Relaxed structures from a DFT study of an O vacancy near the interface of amorphous ZrO2 on amorphous Al2O3

They can include metastable forms and reference structures, such as a clean host or a free molecule. Learned potentials proposed many of the starting structures, and made any amorphous part.

A periodic cell (Al52O157Zr40, charge -2), relaxed in r2SCAN:
249
Lattice="11 0 0 0 11 0 0 0 23.5601" pbc="T T T"
O 0.736 4.509 0.05
O 2.093 0.196 0.214
Zr 10.994 6.554 0.172
Zr 0.947 9.53 0.258
Zr 4.704 2.261 0.443
O 9.637 3.065 0.545
O 3.822 5.446 0.497
O 6.958 7.177 0.514
Zr 8.144 1.747 0.805
O 9.887 8.132 1.044
Zr 4.396 9.988 1.003
Zr 7.947 8.847 1.091
O 1.373 7.673 1.378
O 4.313 7.783 1.42
O 8.488 10.908 1.454
O 0.916 2.008 1.594
O 7.424 4.941 1.601
O 6.185 9.785 1.755
O 4.161 1.053 1.905
Zr 5.364 5.802 1.931
O 4.983 3.663 2.009
O 10.179 5.691 2.067
O 0.476 10.106 2.104
Zr 10.954 3.792 2.185
O 6.814 1.609 2.489
O 3.104 9.873 2.564
Zr 1.957 0.591 2.719
O 1.679 4.28 2.922
Zr 10.849 8.144 2.965
O 8.36 9.007 3.146
Zr 2.903 7.931 3.246
Zr 8.331 5.365 3.386
O 3.94 6.105 3.377
O 6.67 6.706 3.369
Zr 7.336 10.804 3.401
Zr 5.123 2.387 3.62
O 9.513 3.583 3.657
O 1.223 6.811 3.991
O 3.271 1.557 4.104
O 6.959 3.949 4.233
O 8.961 0.712 4.272
O 9.421 6.989 4.307
O 0.919 0.77 4.442
Zr 2.61 4.971 4.502
O 6.043 9.634 4.505
O 4.387 3.905 4.74
O 0.057 9.073 4.848
Zr 7.49 7.972 4.867
O 6.422 1.512 5.149
Zr 8.327 2.522 5.086
O 3.381 8.476 5.124
Zr 10.37 10.81 5.54
O 1.68 3.382 5.57
O 7.546 6.013 5.732
Zr 0.122 7.112 5.714
O 8.555 9.544 5.755
Zr 2.306 1.432 5.943
Zr 5.832 4.793 6
O 1.743 5.842 6.216
Zr 4.755 9.45 6.162
O 4.15 0.437 6.326
O 10.059 1.983 6.303
O 10.211 5.375 6.44
O 4.271 6.006 6.536
O 6.448 8.312 6.645
O 7.747 3.513 6.757
O 1.307 10.88 6.774
O 4.891 3.264 7.202
Zr 0.732 4.148 7.214
Zr 5.77 1.39 7.424
O 1.039 8.036 7.389
O 7.794 0.776 7.57
Zr 8.47 5.346 7.598
O 9.959 10.445 7.621
Zr 2.88 6.882 7.719
Zr 7.846 9.533 7.662
O 1.654 2.375 7.903
O 6.428 5.311 8.024
O 8.896 7.537 7.95
O 3.688 8.772 7.985
O 5.83 10.339 7.988
Zr 9.527 1.598 8.247
Zr 0.78 9.811 8.402
O 10.024 3.736 8.451
O 1.537 5.446 8.591
O 3.99 1.01 8.934
Zr 5.097 4.211 9.026
O 6.178 2.401 9.236
O 0.05 0.792 9.515
O 4.099 6.054 9.456
Zr 4.313 10.055 9.545
O 8.613 5.574 9.644
O 8.467 9.531 9.664
Zr 2.231 1.764 9.779
O 3.221 3.644 9.817
O 2.189 10.408 9.844
Zr 9.426 7.51 9.971
O 0.074 8.716 10.045
O 8.922 2.161 10.129
O 5.813 8.501 10.165
O 2.301 7.412 10.305
Zr 2.125 5.325 10.515
Zr 9.619 4.048 10.613
O 0.819 3.702 10.669
O 5.777 10.962 10.777
Zr 5.591 1.914 11.119
O 5.613 4.068 11.078
O 10.664 6.082 11.114
Zr 4.497 7.276 11.088
Zr 7.264 9.672 11.25
Zr 10.177 0.826 11.431
O 3.675 1.624 11.482
O 3.691 9.112 11.488
O 8.41 7.877 11.648
Zr 1.569 8.957 11.554
O 1.264 1.415 11.789
O 8.205 0.382 11.988
O 8.264 4.466 12.181
O 3.261 5.924 12.228
O 6.169 6.571 12.243
O 10.157 2.696 12.282
Al 6.542 4.841 12.29
O 10.927 10.089 12.31
Al 0.861 3.151 12.383
Al 2.72 1.214 12.928
Al 10.782 6.286 12.879
O 6.454 2.129 12.956
O 1.148 7.458 13.048
O 0.664 4.771 13.227
Al 7.537 7.368 13.16
O 6.949 9.116 13.234
O 2.106 10.459 13.411
Al 8.114 1.365 13.536
O 2.212 2.897 13.553
O 9.113 6.338 13.717
O 4.233 0.644 13.849
Al 2.747 6.604 13.814
O 9.797 0.724 13.91
O 6.627 4.632 14.057
Al 8.415 4.561 14.13
Al 0.305 10.665 14.055
O 3.562 8.19 14.173
Al 5.611 1.542 14.413
Al 3.572 10.01 14.437
O 8.65 2.833 14.486
O 4.381 5.869 14.695
O 7.022 0.496 14.753
Al 1.525 4.069 14.839
O 6.771 7.293 14.936
Al 6.855 9.732 14.882
O 0.858 1.184 15.077
Al 10.222 2.106 15.105
Al 4.919 7.535 15.204
Al 5.413 4.623 15.313
O 1.945 5.814 15.251
O 10.816 9.628 15.404
O 10.838 3.811 15.502
O 5.187 9.501 15.473
O 5.219 2.831 15.568
O 8.228 9.168 15.843
O 8.428 5.196 15.976
O 3.04 10.761 15.964
Al 8.206 7.288 16.084
Al 2.184 1.31 16.227
O 2.388 3.17 16.169
O 9.98 7.064 16.387
O 9.655 1.211 16.529
Al 9.335 10.41 16.543
Al 10.23 5.158 16.607
Al 0.051 8.439 16.685
O 4.335 7.377 16.871
Al 2.233 6.223 16.987
O 5.861 4.867 17.069
Al 4.35 10.281 17.173
Al 5.494 2.405 17.331
O 1.625 7.899 17.324
O 5.258 0.738 17.414
Al 7.648 4.62 17.512
O 0.694 5.486 17.541
O 7.244 2.815 17.567
O 7.364 7.136 17.674
Al 8.523 1.633 17.777
O 10.35 9.676 17.823
O 8.019 10.959 17.801
O 2.446 1.522 17.936
Al 2.516 3.362 17.961
Al 5.632 7.626 18.008
O 9.56 4.301 18.087
O 3.175 5.165 18.058
O 5.561 9.351 18.222
O 2.972 10.057 18.39
O 4.369 3.146 18.566
Al 4.881 4.963 18.619
Al 2.13 8.641 18.856
Al 6.935 10.202 18.922
O 1.131 3.525 19.116
Al 0.12 5.038 19.219
O 9.182 1.991 19.343
O 7.62 5.075 19.256
O 5.316 6.561 19.342
Al 2.665 0.502 19.445
Al 8.027 6.912 19.436
Al 10.681 10.335 19.446
O 9.769 6.741 19.563
O 0.84 0.599 19.747
O 7.719 8.801 19.678
Al 8.813 3.776 19.77
O 0.674 8.932 19.829
O 3.056 7.915 20.136
O 1.136 6.205 20.166
O 6.733 0.404 20.279
Al 0.934 2.288 20.373
O 5.327 4.404 20.406
O 2.698 2.013 20.473
Al 3.938 3.214 20.593
Al 10.979 7.487 20.557
O 9.441 10.695 20.605
O 10.253 4.19 20.731
O 3.746 10.664 20.722
Al 8.325 1.196 20.761
O 7.839 2.967 21.031
Al 2.694 6.33 21
Al 5.747 6.041 21.133
O 7.284 6.932 21.142
O 2.973 4.563 21.332
Al 3.957 8.916 21.324
Al 5.282 0.284 21.425
Al 7.239 8.67 21.384
O 5.053 2.208 21.558
O 5.653 9.361 21.586
Al 6.382 3.42 21.796
O 4.375 6.942 21.874
O 0.411 2.356 22.099
O 10.903 7.929 22.236
Al 9.616 10.474 22.411
O 8.583 0.966 22.52
O 6.39 5.023 22.529
Al 10.31 3.848 22.565
O 8.26 9.294 22.636
O 2.01 6.445 22.698
O 9.348 5.436 22.932
O 3.16 8.918 22.98
Al 2.515 4.641 23.116
O 5.111 0.344 23.201
O 6.622 2.673 23.448
O 2.864 2.889 23.394
Al 1.438 1.8 23.463
Al 7.7 5.658 23.535
Al 3.488 7.157 23.509

A periodic cell (Al52O157Zr40, charge -1, net moment 1 μB), relaxed in r2SCAN:
249
Lattice="11 0 0 0 11 0 0 0 23.5601" pbc="T T T"
O 0.735 4.521 0.064
O 2.08 0.212 0.243
Zr 10.995 6.56 0.161
Zr 0.943 9.545 0.272
Zr 4.709 2.264 0.436
O 9.635 3.075 0.55
O 3.84 5.45 0.497
O 6.924 7.165 0.532
Zr 8.146 1.75 0.797
O 9.859 8.139 1.015
Zr 4.382 10.002 1.007
Zr 7.914 8.849 1.064
O 1.329 7.675 1.413
O 4.285 7.792 1.438
O 8.473 10.902 1.449
O 0.916 2.032 1.606
O 7.422 4.941 1.613
O 6.171 9.775 1.764
O 4.158 1.052 1.909
Zr 5.364 5.798 1.932
O 4.986 3.661 2.014
O 10.169 5.728 2.09
O 0.448 10.089 2.121
Zr 10.947 3.82 2.191
O 6.812 1.599 2.487
O 3.062 9.867 2.556
Zr 1.952 0.619 2.72
Zr 10.731 8.142 2.942
O 1.653 4.294 2.977
O 8.397 8.984 3.125
Zr 2.876 7.925 3.221
Zr 8.312 5.351 3.406
O 3.904 6.119 3.368
O 6.656 6.7 3.381
Zr 7.347 10.798 3.386
Zr 5.126 2.377 3.618
O 9.504 3.584 3.657
O 1.197 6.859 3.994
O 3.26 1.568 4.101
O 6.949 3.936 4.236
O 8.964 0.699 4.268
O 9.425 6.982 4.334
O 0.92 0.761 4.441
Zr 2.63 4.956 4.541
O 6.061 9.624 4.496
O 4.391 3.907 4.731
O 0.03 9.046 4.833
Zr 7.487 7.968 4.873
O 6.422 1.499 5.14
Zr 8.321 2.509 5.089
O 3.388 8.481 5.074
Zr 10.368 10.806 5.542
O 1.701 3.377 5.591
O 7.548 6.002 5.721
Zr 0.123 7.13 5.765
O 8.57 9.522 5.752
Zr 2.307 1.414 5.955
Zr 5.832 4.788 6.006
Zr 4.754 9.441 6.149
O 1.721 5.85 6.204
O 4.147 0.422 6.306
O 10.054 1.964 6.299
O 10.221 5.391 6.453
O 4.244 5.993 6.51
O 6.446 8.3 6.637
O 7.755 3.509 6.753
O 1.298 10.857 6.763
O 4.895 3.257 7.198
Zr 0.728 4.133 7.229
Zr 5.761 1.378 7.433
O 1.032 8.036 7.399
O 7.788 0.769 7.565
Zr 8.469 5.342 7.603
O 9.95 10.443 7.614
Zr 2.882 6.875 7.733
Zr 7.845 9.529 7.662
O 1.64 2.354 7.903
O 8.912 7.527 7.932
O 6.421 5.309 8.013
O 3.692 8.759 7.962
O 5.827 10.325 7.97
Zr 9.519 1.593 8.252
O 10.018 3.729 8.443
Zr 0.766 9.83 8.428
O 1.544 5.431 8.582
O 3.985 0.995 8.904
Zr 5.099 4.197 9.035
O 6.176 2.388 9.237
O 4.106 6.046 9.445
O 0.04 0.772 9.514
Zr 4.314 10.045 9.538
O 8.609 5.57 9.641
O 8.464 9.517 9.652
Zr 2.241 1.763 9.784
O 3.221 3.641 9.809
O 2.193 10.408 9.84
Zr 9.428 7.502 9.969
O 0.075 8.71 10.045
O 8.923 2.159 10.13
O 5.816 8.495 10.152
O 2.304 7.406 10.277
Zr 2.122 5.326 10.522
Zr 9.619 4.045 10.622
O 0.821 3.698 10.66
O 5.782 10.956 10.752
Zr 5.617 1.903 11.136
O 5.619 4.057 11.079
O 10.668 6.077 11.108
Zr 4.509 7.268 11.082
Zr 7.265 9.666 11.248
Zr 10.178 0.825 11.444
O 3.694 1.616 11.47
O 3.694 9.102 11.475
O 8.415 7.875 11.644
Zr 1.573 8.948 11.561
O 1.278 1.414 11.778
O 8.2 0.382 11.984
O 8.267 4.46 12.179
O 3.266 5.925 12.218
O 6.176 6.565 12.236
O 10.168 2.697 12.28
Al 6.545 4.834 12.295
O 10.939 10.089 12.306
Al 0.874 3.149 12.379
Al 2.735 1.212 12.922
Al 10.786 6.282 12.877
O 6.464 2.131 12.969
O 1.155 7.454 13.035
O 0.682 4.772 13.214
Al 7.543 7.363 13.159
O 6.951 9.113 13.228
O 2.115 10.457 13.408
Al 8.118 1.36 13.544
O 2.224 2.894 13.548
O 9.119 6.332 13.711
O 4.249 0.638 13.837
Al 2.759 6.598 13.813
O 9.809 0.726 13.896
O 6.631 4.629 14.061
Al 8.42 4.559 14.14
Al 0.317 10.666 14.057
O 3.569 8.188 14.165
Al 5.618 1.536 14.423
Al 3.582 10.01 14.438
O 8.657 2.83 14.486
O 4.387 5.863 14.685
O 7.03 0.488 14.756
Al 1.534 4.072 14.837
O 6.777 7.294 14.932
Al 6.859 9.723 14.881
O 0.865 1.186 15.074
Al 10.231 2.109 15.103
O 1.95 5.817 15.248
Al 4.922 7.531 15.201
Al 5.413 4.617 15.316
O 10.821 9.629 15.401
O 10.843 3.818 15.495
O 5.19 9.498 15.473
O 5.222 2.821 15.578
O 8.233 9.167 15.844
O 8.433 5.196 15.977
O 3.056 10.777 15.961
Al 8.211 7.288 16.085
Al 2.187 1.318 16.227
O 2.392 3.175 16.168
O 9.984 7.065 16.386
O 9.661 1.213 16.523
Al 9.337 10.412 16.543
Al 10.239 5.163 16.608
Al 0.055 8.441 16.683
O 4.332 7.364 16.865
Al 2.245 6.23 16.986
O 5.861 4.866 17.07
Al 4.351 10.288 17.178
Al 5.501 2.403 17.344
O 1.63 7.905 17.324
O 5.277 0.733 17.447
Al 7.649 4.63 17.515
O 0.703 5.492 17.543
O 7.251 2.822 17.574
O 7.364 7.13 17.671
Al 8.533 1.64 17.774
O 10.354 9.678 17.821
O 8.025 10.967 17.799
O 2.446 1.53 17.938
Al 2.514 3.37 17.961
Al 5.629 7.62 18.003
O 9.567 4.312 18.094
O 3.176 5.166 18.063
O 5.553 9.344 18.217
O 2.971 10.066 18.392
O 4.371 3.146 18.575
Al 4.882 4.963 18.62
Al 2.131 8.649 18.855
Al 6.92 10.217 18.903
O 1.132 3.533 19.123
Al 0.122 5.045 19.219
O 9.189 1.995 19.344
O 7.622 5.081 19.263
O 5.315 6.561 19.342
Al 2.662 0.511 19.446
Al 8.029 6.92 19.433
Al 10.681 10.342 19.44
O 9.769 6.756 19.572
O 7.709 8.812 19.662
O 0.837 0.607 19.751
Al 8.815 3.78 19.771
O 0.678 8.943 19.831
O 3.053 7.922 20.141
O 1.133 6.209 20.18
O 6.732 0.407 20.281
Al 0.932 2.295 20.375
O 5.33 4.405 20.412
O 2.695 2.018 20.483
Al 3.937 3.219 20.592
Al 10.984 7.5 20.558
O 9.444 10.695 20.606
O 10.251 4.198 20.739
O 3.742 10.672 20.726
Al 8.326 1.198 20.755
O 7.841 2.966 21.033
Al 2.695 6.336 21
Al 5.754 6.046 21.127
O 7.285 6.946 21.143
O 2.976 4.571 21.341
Al 3.954 8.928 21.321
Al 5.281 0.29 21.425
Al 7.232 8.685 21.361
O 5.049 2.214 21.572
O 5.648 9.37 21.595
Al 6.382 3.427 21.789
O 4.382 6.949 21.874
O 0.411 2.366 22.107
O 10.929 7.947 22.244
Al 9.615 10.473 22.405
O 8.585 0.967 22.521
O 6.397 5.027 22.528
Al 10.308 3.852 22.565
O 8.254 9.293 22.627
O 2.019 6.455 22.715
O 9.35 5.449 22.949
O 3.161 8.927 22.988
Al 2.521 4.65 23.119
O 5.107 0.346 23.206
O 2.865 2.9 23.409
Al 1.435 1.819 23.471
O 6.625 2.681 23.451
Al 7.696 5.658 23.543
Al 3.513 7.161 23.497

A periodic cell (Al52O157Zr40, charge +1, net moment 1 μB), relaxed in r2SCAN:
249
Lattice="11 0 0 0 11 0 0 0 23.5601" pbc="T T T"
O 0.725 4.51 0.102
Zr 10.985 6.556 0.131
Al 3.279 7.201 0.063
O 1.921 0.227 0.314
Zr 4.736 2.273 0.41
Zr 0.984 9.458 0.38
O 9.638 3.089 0.567
O 3.714 5.491 0.567
O 6.985 7.185 0.55
Zr 8.183 1.734 0.822
O 10.024 8.254 1.027
Zr 4.478 9.985 1.016
Zr 7.959 8.863 1.1
O 1.6 7.626 1.246
O 4.36 7.808 1.419
O 8.608 10.872 1.4
O 7.438 4.96 1.618
O 0.951 2.096 1.693
O 6.273 9.809 1.787
O 4.179 1.06 1.89
Zr 5.357 5.825 1.862
O 5.02 3.663 1.978
O 10.239 5.891 2.094
Zr 10.987 3.895 2.212
O 0.584 9.899 2.318
O 6.858 1.545 2.474
O 3.155 9.866 2.547
Zr 2.009 0.623 2.74
O 1.609 4.406 3.102
Zr 10.609 8.052 3.05
O 8.467 8.928 3.131
Zr 2.974 7.928 3.241
Zr 8.235 5.329 3.445
O 3.949 6.147 3.376
O 6.633 6.72 3.372
Zr 7.399 10.793 3.49
Zr 5.161 2.366 3.574
O 9.496 3.626 3.616
O 1.247 7.107 3.889
O 3.297 1.55 4.095
O 9.079 0.756 4.157
O 6.926 3.894 4.222
O 9.381 6.945 4.391
O 0.966 0.76 4.45
O 6.032 9.555 4.462
Zr 2.683 5.012 4.643
O 4.402 3.881 4.699
Zr 7.447 7.953 4.884
O 6.519 1.387 5.042
Zr 8.363 2.499 5.047
O 10.877 8.966 4.957
O 3.427 8.464 5.105
Zr 10.397 10.838 5.517
O 1.816 3.4 5.644
O 8.442 9.709 5.631
O 7.506 5.963 5.683
Zr 2.345 1.409 5.973
Zr 5.803 4.753 5.998
Zr 10.879 7.156 6.077
O 1.581 5.936 6.169
Zr 4.77 9.461 6.165
O 4.169 0.439 6.296
O 10.036 1.959 6.282
O 10.178 5.175 6.299
O 4.133 5.923 6.427
O 7.693 3.451 6.725
O 6.503 8.313 6.67
O 1.298 10.861 6.755
O 4.861 3.262 7.207
Zr 0.73 4.123 7.216
Zr 5.745 1.423 7.493
Zr 8.483 5.247 7.546
O 1.091 8.096 7.458
O 7.781 0.818 7.638
O 9.354 7.338 7.632
Zr 7.818 9.701 7.587
O 9.927 10.46 7.575
Zr 2.854 6.909 7.712
O 1.579 2.321 7.912
O 5.828 10.358 7.944
O 6.412 5.313 7.971
O 3.751 8.751 7.964
Zr 9.555 1.618 8.268
O 10.001 3.736 8.431
Zr 0.757 9.888 8.459
O 1.53 5.446 8.553
O 4.008 1.017 8.891
Zr 5.099 4.231 9.056
O 6.189 2.432 9.249
O 4.1 6.071 9.428
O 0.012 0.746 9.525
O 8.403 9.299 9.503
O 8.601 5.597 9.57
Zr 4.321 10.053 9.556
Zr 2.254 1.792 9.794
O 3.216 3.659 9.782
O 2.207 10.444 9.823
Zr 9.477 7.458 9.92
O 0.068 8.727 10.044
O 8.933 2.173 10.134
O 5.798 8.508 10.165
O 2.293 7.418 10.271
Zr 2.114 5.346 10.511
O 0.826 3.705 10.642
Zr 9.606 4.058 10.632
O 5.842 10.966 10.697
Zr 5.639 1.902 11.147
O 5.594 4.062 11.093
O 10.67 6.072 11.094
Zr 4.501 7.276 11.091
Zr 7.296 9.625 11.206
Zr 10.192 0.85 11.476
O 3.715 1.612 11.458
O 3.687 9.122 11.463
O 8.476 7.855 11.609
Zr 1.571 8.954 11.581
O 1.299 1.434 11.765
O 8.222 0.348 11.951
O 8.254 4.466 12.15
O 3.265 5.924 12.203
O 6.192 6.574 12.218
O 10.183 2.733 12.276
Al 6.533 4.841 12.302
O 10.957 10.105 12.302
Al 0.894 3.169 12.375
Al 2.754 1.217 12.921
Al 10.793 6.283 12.875
O 6.487 2.119 12.967
O 1.155 7.461 13.022
Al 7.576 7.352 13.136
O 0.71 4.788 13.203
O 6.984 9.102 13.181
O 2.126 10.467 13.412
Al 8.126 1.341 13.539
O 2.232 2.891 13.553
O 9.128 6.314 13.697
O 4.273 0.631 13.815
Al 2.772 6.589 13.812
O 9.835 0.746 13.86
O 6.637 4.627 14.062
O 3.577 8.185 14.147
Al 0.334 10.674 14.066
Al 8.424 4.554 14.154
Al 5.636 1.521 14.426
Al 3.6 10.011 14.437
O 8.66 2.823 14.473
O 7.045 0.459 14.739
O 4.4 5.858 14.671
Al 1.545 4.077 14.844
O 6.792 7.312 14.917
Al 6.868 9.687 14.855
O 0.863 1.187 15.096
Al 10.235 2.116 15.104
O 1.964 5.822 15.248
Al 4.928 7.528 15.195
Al 5.413 4.605 15.318
O 10.817 9.623 15.385
O 10.847 3.826 15.488
O 5.198 9.488 15.458
O 5.235 2.806 15.583
O 8.232 9.162 15.848
O 8.441 5.191 15.985
O 3.086 10.803 15.956
Al 8.207 7.295 16.102
Al 2.195 1.329 16.237
O 2.404 3.184 16.176
O 9.985 7.065 16.392
O 9.636 1.204 16.506
Al 9.333 10.402 16.542
Al 10.254 5.173 16.613
Al 0.067 8.438 16.668
O 4.323 7.341 16.86
Al 2.281 6.242 16.985
O 5.858 4.855 17.077
Al 4.357 10.308 17.187
O 1.641 7.912 17.317
Al 5.512 2.408 17.356
O 5.308 0.734 17.488
Al 7.648 4.635 17.516
O 0.729 5.495 17.538
O 7.264 2.825 17.576
O 7.348 7.122 17.683
Al 8.524 1.625 17.772
O 10.369 9.679 17.805
O 8.041 10.945 17.837
O 2.462 1.541 17.951
Al 2.524 3.381 17.969
Al 5.61 7.614 18.014
O 9.602 4.339 18.122
O 3.191 5.167 18.082
O 5.538 9.338 18.211
O 2.972 10.082 18.39
O 4.389 3.148 18.608
Al 4.897 4.964 18.639
Al 2.142 8.656 18.846
Al 6.898 10.209 18.912
O 1.157 3.536 19.146
Al 0.147 5.036 19.21
O 9.179 1.996 19.345
O 7.622 5.07 19.263
O 5.304 6.565 19.374
Al 10.702 10.354 19.405
Al 2.665 0.514 19.456
Al 7.985 6.905 19.466
O 9.719 6.812 19.654
O 7.624 8.785 19.709
O 0.835 0.624 19.766
Al 8.831 3.79 19.772
O 0.694 8.967 19.824
O 3.051 7.925 20.141
O 1.11 6.233 20.167
O 6.735 0.388 20.317
Al 0.951 2.304 20.402
O 2.708 2.008 20.511
O 5.35 4.409 20.45
Al 3.951 3.212 20.587
Al 10.986 7.544 20.566
O 9.458 10.666 20.587
Al 8.32 1.218 20.748
O 3.738 10.653 20.742
O 10.272 4.182 20.758
Al 2.682 6.336 20.981
O 7.865 2.987 21.061
Al 5.67 6.053 21.198
O 7.237 6.893 21.204
O 2.984 4.568 21.333
Al 5.267 0.28 21.433
Al 7.16 8.63 21.398
Al 3.915 8.905 21.371
O 5.057 2.216 21.592
O 5.609 9.352 21.697
Al 6.388 3.438 21.799
O 4.296 6.968 21.943
O 0.411 2.344 22.146
O 10.968 8.088 22.271
Al 9.488 10.414 22.326
O 8.64 0.952 22.511
Al 10.304 3.83 22.571
O 6.312 5.015 22.626
O 1.924 6.412 22.645
O 8.255 9.218 22.626
O 9.361 5.472 22.951
O 3.075 8.973 23.035
Al 2.507 4.651 23.101
O 5.104 0.348 23.212
O 6.671 2.642 23.444
O 2.875 2.909 23.419
Al 1.429 1.883 23.538
Al 7.689 5.665 23.532

A periodic cell (Al52O157Zr40, charge +2), relaxed in r2SCAN:
249
Lattice="11 0 0 0 11 0 0 0 23.5601" pbc="T T T"
O 0.71 4.553 0.115
Zr 10.977 6.575 0.225
Zr 1.198 9.511 0.334
Zr 4.54 2.21 0.372
O 6.732 7 0.421
O 2.344 0.217 0.49
O 9.61 3.149 0.503
O 3.83 5.41 0.52
Zr 8.013 2.046 0.726
Zr 4.516 10.014 1.051
O 9.752 8.052 1.157
Zr 7.747 8.455 1.305
O 1.337 7.694 1.436
O 4.369 7.79 1.43
O 7.474 4.864 1.532
O 0.849 1.952 1.655
O 6.439 9.944 1.714
Zr 5.396 5.706 1.832
O 5.007 3.599 1.947
O 4.391 1.017 1.982
O 10.21 5.721 2.107
Zr 0.074 3.821 2.2
O 0.603 10.005 2.286
O 7.131 1.508 2.446
O 3.208 9.83 2.619
Zr 2.06 0.621 2.761
O 1.712 4.394 3.044
O 7.014 7.001 3.005
Zr 10.733 8.22 3.005
O 8.559 9.21 3.103
Zr 3.051 7.896 3.304
Zr 8.391 5.372 3.353
O 4.117 6.132 3.419
Zr 5.212 2.357 3.554
O 9.57 3.627 3.615
Zr 7.367 10.809 3.662
O 1.286 7.143 3.966
O 9.124 0.787 4.146
O 3.341 1.564 4.1
O 6.952 3.937 4.105
O 9.455 7.049 4.319
O 6.011 9.488 4.443
O 1.01 0.791 4.47
O 4.44 3.83 4.697
Zr 2.739 4.968 4.657
Zr 7.548 7.997 4.862
O 6.554 1.389 4.989
Zr 8.415 2.548 4.989
O 10.92 9.045 4.95
O 3.474 8.382 5.171
O 7.488 6.012 5.5
Zr 10.423 10.898 5.521
O 1.832 3.397 5.626
O 8.411 9.799 5.604
Zr 2.393 1.413 5.995
Zr 5.864 4.719 5.959
Zr 10.964 7.177 5.989
O 1.622 5.911 6.156
Zr 4.807 9.425 6.225
O 4.21 0.406 6.299
O 10.041 2.001 6.275
O 10.2 5.225 6.257
O 4.154 5.86 6.429
O 7.718 3.54 6.627
O 6.568 8.314 6.655
O 1.325 10.889 6.776
O 4.907 3.246 7.197
Zr 0.733 4.136 7.204
O 1.115 8.096 7.43
Zr 8.518 5.325 7.514
Zr 5.732 1.404 7.568
O 9.322 7.392 7.566
Zr 7.848 9.705 7.606
O 9.935 10.48 7.565
O 7.778 0.841 7.651
Zr 2.879 6.893 7.691
O 1.593 2.347 7.906
O 6.447 5.341 7.908
O 3.771 8.734 7.984
O 5.853 10.325 7.978
Zr 9.562 1.642 8.268
O 9.996 3.777 8.404
O 1.542 5.454 8.544
Zr 0.761 9.884 8.458
O 4.023 1.017 8.903
Zr 5.124 4.267 9.03
O 6.197 2.462 9.269
O 4.112 6.087 9.432
O 0.014 0.761 9.519
O 8.604 5.631 9.536
O 8.402 9.328 9.527
Zr 4.316 10.05 9.593
O 3.248 3.656 9.747
Zr 2.236 1.802 9.804
O 2.204 10.456 9.815
Zr 9.462 7.48 9.943
O 0.07 8.727 10.039
O 8.938 2.197 10.115
O 5.783 8.524 10.2
O 2.292 7.413 10.305
Zr 2.145 5.337 10.5
O 0.847 3.712 10.643
Zr 9.591 4.086 10.632
O 5.822 10.992 10.719
O 5.581 4.097 11.081
O 10.633 6.078 11.109
Zr 4.481 7.289 11.123
Zr 5.595 1.936 11.156
Zr 7.281 9.65 11.231
Zr 10.176 0.863 11.476
O 3.675 1.626 11.467
O 3.665 9.139 11.482
O 8.462 7.87 11.623
Zr 1.547 8.954 11.606
O 1.272 1.437 11.77
O 8.201 0.379 11.949
O 8.234 4.484 12.13
O 3.249 5.914 12.221
O 6.175 6.595 12.238
O 10.164 2.751 12.26
Al 6.518 4.861 12.302
O 10.924 10.108 12.309
Al 0.875 3.18 12.38
Al 2.717 1.22 12.936
Al 10.77 6.284 12.89
O 6.447 2.135 12.97
O 1.132 7.464 13.036
O 0.676 4.787 13.223
Al 7.561 7.367 13.157
O 6.979 9.12 13.202
O 2.089 10.467 13.423
Al 8.096 1.36 13.541
O 2.202 2.895 13.562
O 9.103 6.317 13.71
O 4.232 0.642 13.834
Al 2.754 6.584 13.834
O 9.802 0.761 13.866
O 6.615 4.643 14.061
Al 0.291 10.679 14.083
Al 8.398 4.574 14.178
O 3.557 8.189 14.151
Al 5.601 1.533 14.435
O 8.635 2.841 14.471
Al 3.566 10.016 14.452
O 7.016 0.48 14.742
O 4.37 5.868 14.692
Al 1.504 4.076 14.854
O 6.77 7.323 14.937
Al 6.845 9.711 14.875
O 0.824 1.193 15.101
Al 10.197 2.123 15.123
Al 4.907 7.541 15.208
Al 5.399 4.62 15.325
O 1.921 5.824 15.269
O 10.777 9.65 15.43
O 10.809 3.835 15.515
O 5.173 9.504 15.471
O 5.216 2.824 15.589
O 8.197 9.181 15.882
O 8.394 5.202 16.009
O 3.041 10.784 15.976
Al 8.178 7.311 16.127
Al 2.154 1.316 16.244
O 2.362 3.177 16.179
O 9.949 7.074 16.407
O 9.59 1.225 16.532
Al 10.198 5.171 16.639
Al 9.3 10.42 16.581
Al 0.018 8.453 16.706
O 4.325 7.379 16.875
Al 2.187 6.242 17.005
O 5.832 4.877 17.089
Al 4.331 10.287 17.2
Al 5.463 2.405 17.358
O 1.591 7.917 17.353
O 5.246 0.736 17.475
O 7.208 2.832 17.637
Al 7.617 4.644 17.564
O 0.65 5.517 17.59
O 7.354 7.144 17.731
Al 8.487 1.642 17.813
O 10.315 9.678 17.861
O 8.012 10.96 17.873
O 2.37 1.532 17.958
Al 2.452 3.376 17.965
Al 5.608 7.624 18.022
O 9.519 4.324 18.134
O 3.12 5.185 18.083
O 5.533 9.345 18.261
O 2.944 10.065 18.413
O 4.298 3.148 18.571
Al 4.82 4.973 18.602
Al 2.091 8.656 18.883
Al 6.901 10.2 18.959
O 1.103 3.561 19.163
Al 0.085 5.077 19.269
O 7.593 5.086 19.334
O 9.133 1.979 19.404
O 5.277 6.559 19.359
Al 2.599 0.502 19.451
Al 8.014 6.939 19.498
Al 10.621 10.342 19.48
O 9.746 6.811 19.692
O 0.769 0.609 19.778
Al 8.782 3.772 19.808
O 7.685 8.826 19.782
O 0.651 8.969 19.887
O 3.009 7.911 20.172
O 6.704 0.402 20.333
O 1.073 6.218 20.293
Al 0.888 2.297 20.384
O 5.281 4.379 20.382
O 2.642 1.989 20.503
Al 3.869 3.202 20.547
Al 10.975 7.555 20.67
O 9.412 10.69 20.725
Al 8.278 1.188 20.827
O 10.212 4.221 20.755
O 3.694 10.642 20.757
Al 2.668 6.324 21.033
Al 5.723 6.035 21.099
O 7.85 2.946 21.151
O 7.258 6.931 21.212
Al 3.938 8.908 21.331
Al 5.233 0.273 21.419
O 2.954 4.552 21.375
O 4.974 2.188 21.548
Al 7.204 8.661 21.486
Al 6.288 3.417 21.698
O 5.619 9.362 21.678
O 4.36 6.941 21.889
O 0.365 2.391 22.111
O 10.994 8.142 22.383
Al 10.336 3.891 22.544
O 6.349 4.983 22.47
Al 9.438 10.42 22.464
O 8.39 0.851 22.698
O 2.011 6.452 22.766
O 8.223 9.179 22.85
O 9.372 5.527 22.924
O 3.163 8.926 23.048
Al 2.473 4.599 23.133
O 5.081 0.343 23.203
O 10.948 10.918 23.198
O 6.464 2.748 23.426
Al 7.677 5.596 23.422
Al 1.217 1.562 23.481
O 2.698 2.826 23.453
Al 3.535 7.136 23.513
